Computed properties of LaRuCoAs2 (I-4m2)

LaRuCoAs2 was built from SrRuCoAs2 (I-4m2; itself a constructed crystal) by replacing Sr by La.

Method
The geometry is from r2SCAN (our DFT code, 500 eV cutoff) under symmetry constraints. Values from the hybrid HSE06 (our DFT code) follow a separate relaxation.

Computing times, on virtual CPUs of a shared AMD EPYC server
Method | k-points | One run
r2SCAN (our DFT code) | 9×9×9 | 57 s on 1 CPU
r2SCAN+SOC (our DFT code) | 9×9×9 | 2 min on 1 CPU
HSE06 (our DFT code) | 7×7×7 | 58 s on 4 CPUs
HSE12+SOC (our DFT code) | 7×7×7 | 4 min on 16 CPUs
PBEsol+DMFT (w2dynamics) | 10×10×10 | not given
One run is the wall time to compute the 5-atom cell from scratch, at fixed geometry with those k-points, plus any analysis of its bands, orbitals and charges, which differs between methods. DMFT's k-points and times are for primitive cells, which can have fewer atoms, and one run covers its bands and all the iterations of its loop.

The properties listed below are for a state with no moment on Co. The plasma energy is the unscreened one, from the bands' slopes on the Fermi surface, which was sampled on a fine grid of its own, and not on the k-mesh. It is not the plasmon's energy, which is shifted by transitions between bands. Among metals that have been measured, Drude fits to optical data mostly come within 10% of such values for simple and noble metals. They are up to about 40% lower for transition metals and their compounds, and lower still for strongly correlated ones. The mean over directions is a root mean square. The resistivity is only the part that phonons cause in a perfect, ordered crystal, by the Boltzmann equation with harmonic phonons and no thermal expansion. In tests, half of 74 compounds measured 1.1 to 2 times r2SCAN's value, or 1.2 to 2.1 times PBEsol's, in part from their defects. A quarter measured more, carbides often several times as much, and a few about a third less than was computed. The mean over directions is the inverse of the mean conductivity, and is near a polycrystal's value. HSE06 tends to make a metal's bands too wide and its moments too large, so a GGA is often nearer to measurement.

Structure
The crystal is tetragonal (I-4m2). Its primitive cell in extended XYZ format, in Å:
5
Lattice="-3.9671 0 0 0 3.9671 0 1.9836 -1.9836 -5.8561" pbc="T T T"
Co 0 1.984 -2.928
As -1.984 1.984 -1.631
As 0 0 -4.225
La 0 0 0
Ru -1.984 0 -2.928

Properties
Property | Method and value
Formation energy (eV/atom) | r2SCAN gives −0.784, HSE06 gives −0.784
Volume per atom (Å³) | r2SCAN gives 18.43, HSE06 gives 18.00
Resistivity from phonons at 300 K (mean over directions), in μΩ cm | r2SCAN gives 39.0
Drude plasma energy (mean over directions), in eV | r2SCAN gives 3.59

It has no band gap in r2SCAN. It has none in HSE06 or HSE12+SOC either. PBEsol in our DFT code disagrees on the resistivity from phonons at 300 K (mean over directions), giving 56.1 μΩ cm. Local-orbital BLYP in the program SIESTA disagrees on the volume per atom, giving 20.06 Å³. Dynamical mean-field theory (PBEsol+DMFT in w2dynamics; U = 7.3 eV and J = 0.88 eV on Co d; U = 4.7 eV and J = 0.62 eV on Ru d; a static U of 2 eV on As p; no 4f states) describes the paramagnet at 600 K. Such results depend on U and J, and some true Mott insulators stay metals. The paramagnet is a Fermi liquid. It has a mass enhancement of 1.2 and no large unscreened d moment.

Stability
At 0 K, r2SCAN finds no imaginary vibration in a supercell of 320 atoms.